Relaxed structures: Ima2 Sr2In2O5(100) on P4/nmm LaCuOSe(100)

2 cells of Sr2In2O5(100) on 2 of LaCuOSe(100), with [011] along [010]; the film is strained by +4.7% and −4.2% in the plane and +0.2% along its normal. The learned potential PET-MAD placed the film on the substrate, for up to three pairs of terminations. DFT then relaxed up to 6 Å on each side of the interface, with the rest of the substrate held and the rest of the film rigid, and the same atoms of each slab alone.

The interface (18 Cu, 24 In, 18 La, 78 O, 18 Se and 24 Sr atoms), relaxed in r2SCAN+rVV10:
180
Lattice="8.0851 0 0 0 8.7482 0 0 0 56" pbc="T T F"
O 0.002 3.959 7.016
O 4.044 3.959 7.016
Se 2.026 7.376 6.952
Se 6.069 7.376 6.952
La 2.023 2.94 7.195
La 6.065 2.94 7.195
Cu 0.007 8.452 7.544
Cu 4.05 8.452 7.544
La 0.001 5.516 8.882
La 4.043 5.516 8.882
O 2.022 4.322 8.981
O 6.065 4.322 8.981
Cu 2.028 8.581 9.139
Cu 6.071 8.581 9.139
Se 0.005 1.455 9.189
Se 4.048 1.455 9.189
O 0.001 4.395 11.031
O 4.043 4.395 11.031
La 2.022 3.161 11.11
La 6.065 3.161 11.11
Se 2.024 7.193 11.113
Se 6.067 7.193 11.113
Cu 0.005 8.653 11.132
Cu 4.048 8.653 11.132
Cu 2.021 0 13.094
Cu 6.064 0 13.094
Se 0 1.47 13.094
Se 4.043 1.47 13.094
O 2.021 4.374 13.094
O 6.064 4.374 13.094
La 0 5.61 13.094
La 4.043 5.61 13.094
Cu 0 0 15.116
Cu 4.043 0 15.116
La 2.021 3.139 15.116
La 6.064 3.139 15.116
O 0 4.374 15.116
O 4.043 4.374 15.116
Se 2.021 7.278 15.116
Se 6.064 7.278 15.116
Cu 2.021 0 17.137
Cu 6.064 0 17.137
Se 0 1.47 17.137
Se 4.043 1.47 17.137
O 2.021 4.374 17.137
O 6.064 4.374 17.137
La 0 5.61 17.137
La 4.043 5.61 17.137
Se 2.016 7.264 19.139
Se 6.085 7.267 19.143
Cu 4.036 8.719 19.13
Cu 0.015 0.007 19.166
La 6.05 3.137 19.151
La 2.041 3.194 19.215
O 0.001 4.374 19.176
O 4.046 4.416 19.157
Se 0.067 1.529 21.085
Se 3.993 1.485 21.112
O 6.032 4.346 21.149
Cu 5.957 8.73 21.076
O 2.062 4.483 21.245
La 4.083 5.668 21.182
Cu 2.028 8.665 21.16
La 8.039 5.5 21.283
Cu 7.861 8.593 22.66
La 6.058 2.934 23.145
O 7.941 4.17 23.214
O 4.254 4.579 23.227
Cu 3.718 0.132 23.274
Se 1.903 7.207 23.259
Se 5.853 7.815 23.484
La 2.047 3.574 23.566
O 2.702 1.438 24.455
In 0.961 0.396 24.813
In 4.532 4.977 25.252
O 5.622 3.195 25.373
O 2.594 4.308 25.65
O 0.64 0.654 26.767
Sr 3.57 2.248 26.758
O 5.031 6.002 26.865
O 5.287 0.481 27.032
Sr 7.046 2.609 27.269
Sr 6.955 7.465 27.302
Sr 3.236 7.462 27.358
O 7.168 5.13 28.485
O 3.041 0.787 28.724
O 5.143 2.929 28.823
O 1.123 7.213 28.767
In 5.111 5.096 28.953
In 1.042 0.684 29.07
In 5.099 0.655 29.129
In 1.043 5.03 29.086
O 0.854 2.885 29.172
O 3.074 5.036 29.303
O 7.146 0.541 29.429
O 4.984 7.251 29.372
Sr 3.092 2.768 30.586
Sr 6.917 2.861 30.744
Sr 7.106 7.077 30.758
Sr 2.879 7.211 30.758
O 1.585 0.561 31.193
O 4.946 1.188 31.209
O 5.627 4.935 31.193
O 0.903 5.562 31.209
In 5.136 0.226 32.979
In 0.647 0.795 32.977
O 8.036 2.808 32.977
O 3.059 3.832 32.978
In 1.093 4.6 32.979
In 4.69 5.17 32.977
O 3.993 7.182 32.977
O 7.102 8.206 32.978
O 4.948 1.195 34.745
O 0.905 5.569 34.745
O 1.591 0.562 34.758
O 5.634 4.936 34.758
Sr 3.106 2.722 35.229
Sr 7.149 7.096 35.229
Sr 6.967 2.9 35.254
Sr 2.924 7.274 35.254
O 7.147 0.657 36.597
O 3.105 5.031 36.597
O 1.033 2.891 36.737
O 5.076 7.265 36.737
In 5.117 0.69 36.941
In 1.074 5.064 36.941
In 1.074 0.69 36.951
In 5.117 5.064 36.951
O 5.082 2.89 37.156
O 1.039 7.265 37.156
O 3.105 0.664 37.298
O 7.147 5.038 37.298
Sr 2.93 2.902 38.64
Sr 6.973 7.276 38.64
Sr 7.153 2.727 38.664
Sr 3.111 7.101 38.664
O 5.627 0.561 39.132
O 0.903 1.188 39.148
O 1.585 4.935 39.132
O 4.946 5.562 39.148
In 1.093 0.226 40.917
In 4.69 0.795 40.916
O 3.993 2.808 40.916
O 7.102 3.832 40.917
In 5.136 4.6 40.917
In 0.647 5.17 40.916
O 8.036 7.182 40.916
O 3.059 8.206 40.917
O 5.634 0.562 42.697
O 0.905 1.195 42.684
O 1.591 4.936 42.697
O 4.948 5.569 42.684
Sr 7.149 2.722 43.168
Sr 2.924 2.9 43.193
Sr 3.106 7.096 43.168
Sr 6.967 7.274 43.193
O 3.099 0.754 44.502
O 7.142 5.128 44.502
O 5.123 2.881 44.591
O 1.08 7.255 44.591
In 1.079 0.634 44.807
In 5.121 5.008 44.807
In 5.109 0.641 44.96
In 1.066 5.015 44.96
O 0.978 2.808 45.11
O 5.02 7.182 45.11
O 7.17 0.495 45.206
O 3.127 4.869 45.206
Sr 3.169 2.659 46.504
Sr 7.211 7.033 46.504
Sr 6.94 2.691 46.784
Sr 2.898 7.065 46.784
O 4.97 1.21 46.978
O 0.927 5.584 46.978
O 1.535 0.355 47.104
O 5.577 4.729 47.104
In 0.83 0.901 48.865
In 4.872 5.275 48.865
O 7.765 2.398 49.156
O 3.723 6.772 49.156

The strained slab of Ima2 Sr2In2O5(100) alone (24 In, 60 O and 24 Sr atoms), relaxed in r2SCAN+rVV10:
108
Lattice="8.0851 0 0 0 8.7482 0 0 0 38.4" pbc="T T F"
O 4.912 7.38 7.242
In 4.688 0.834 7.302
O 4.945 3.06 7.272
In 4.414 5.22 7.348
O 2.778 0.85 7.962
O 2.621 5.192 8.374
O 6.054 0.821 8.898
O 5.72 5.263 8.909
Sr 6.904 3.167 9
Sr 6.982 7.29 9.091
Sr 3.158 2.897 9.204
Sr 3.144 7.519 9.161
O 1.14 7.408 10.664
O 7.436 5.081 10.836
O 3.306 0.733 10.854
O 1.291 2.978 10.922
O 5.248 3.015 10.859
In 5.39 0.83 11.008
In 5.32 5.204 11.024
In 1.26 0.813 11.14
In 1.345 5.207 11.058
O 5.333 7.391 11.079
O 3.319 5.198 11.505
O 7.38 0.795 11.586
Sr 3.37 2.858 12.709
Sr 7.211 3.08 12.655
Sr 7.36 7.216 12.705
Sr 3.221 7.453 12.69
O 1.816 0.715 13.201
O 5.178 1.343 13.217
O 5.859 5.09 13.201
O 1.135 5.717 13.217
In 5.367 0.381 14.986
In 0.879 0.95 14.985
O 0.182 2.962 14.985
O 3.291 3.987 14.985
In 1.325 4.755 14.986
In 4.921 5.324 14.985
O 4.225 7.337 14.985
O 7.333 8.361 14.985
O 1.823 0.717 16.766
O 5.179 1.349 16.753
O 5.865 5.091 16.766
O 1.137 5.724 16.753
Sr 3.338 2.877 17.236
Sr 7.38 7.251 17.236
Sr 7.198 3.055 17.262
Sr 3.156 7.429 17.262
O 7.379 0.812 18.604
O 3.336 5.186 18.604
O 1.265 3.046 18.744
O 5.308 7.42 18.744
In 5.348 0.845 18.949
In 1.306 5.219 18.949
In 1.306 0.845 18.959
In 5.348 5.219 18.959
O 5.313 3.045 19.163
O 1.271 7.419 19.163
O 3.336 0.819 19.305
O 7.379 5.193 19.305
Sr 3.162 3.057 20.647
Sr 7.204 7.431 20.647
Sr 7.385 2.882 20.672
Sr 3.342 7.256 20.672
O 5.859 0.715 21.14
O 1.816 5.09 21.14
O 1.135 1.343 21.156
O 5.178 5.717 21.156
In 1.325 0.381 22.925
In 4.921 0.95 22.924
O 4.225 2.962 22.924
O 7.333 3.987 22.924
In 5.367 4.755 22.925
In 0.879 5.324 22.924
O 0.182 7.337 22.924
O 3.291 8.361 22.924
O 5.865 0.717 24.705
O 1.137 1.349 24.692
O 1.823 5.091 24.705
O 5.179 5.724 24.692
Sr 7.38 2.877 25.175
Sr 3.156 3.055 25.2
Sr 3.338 7.251 25.175
Sr 7.198 7.429 25.2
O 3.331 0.909 26.51
O 7.374 5.283 26.51
O 5.354 3.035 26.599
O 1.312 7.41 26.599
In 1.31 0.789 26.815
In 5.353 5.163 26.815
In 5.34 0.796 26.968
In 1.298 5.17 26.968
O 1.209 2.962 27.118
O 5.252 7.337 27.118
O 7.402 0.65 27.213
O 3.359 5.024 27.213
Sr 3.4 2.814 28.511
Sr 7.443 7.188 28.511
Sr 7.172 2.845 28.792
Sr 3.129 7.219 28.792
O 5.202 1.365 28.986
O 1.159 5.739 28.986
O 1.766 0.51 29.112
O 5.809 4.884 29.112
In 1.061 1.056 30.873
In 5.104 5.43 30.873
O 7.997 2.553 31.164
O 3.955 6.927 31.164
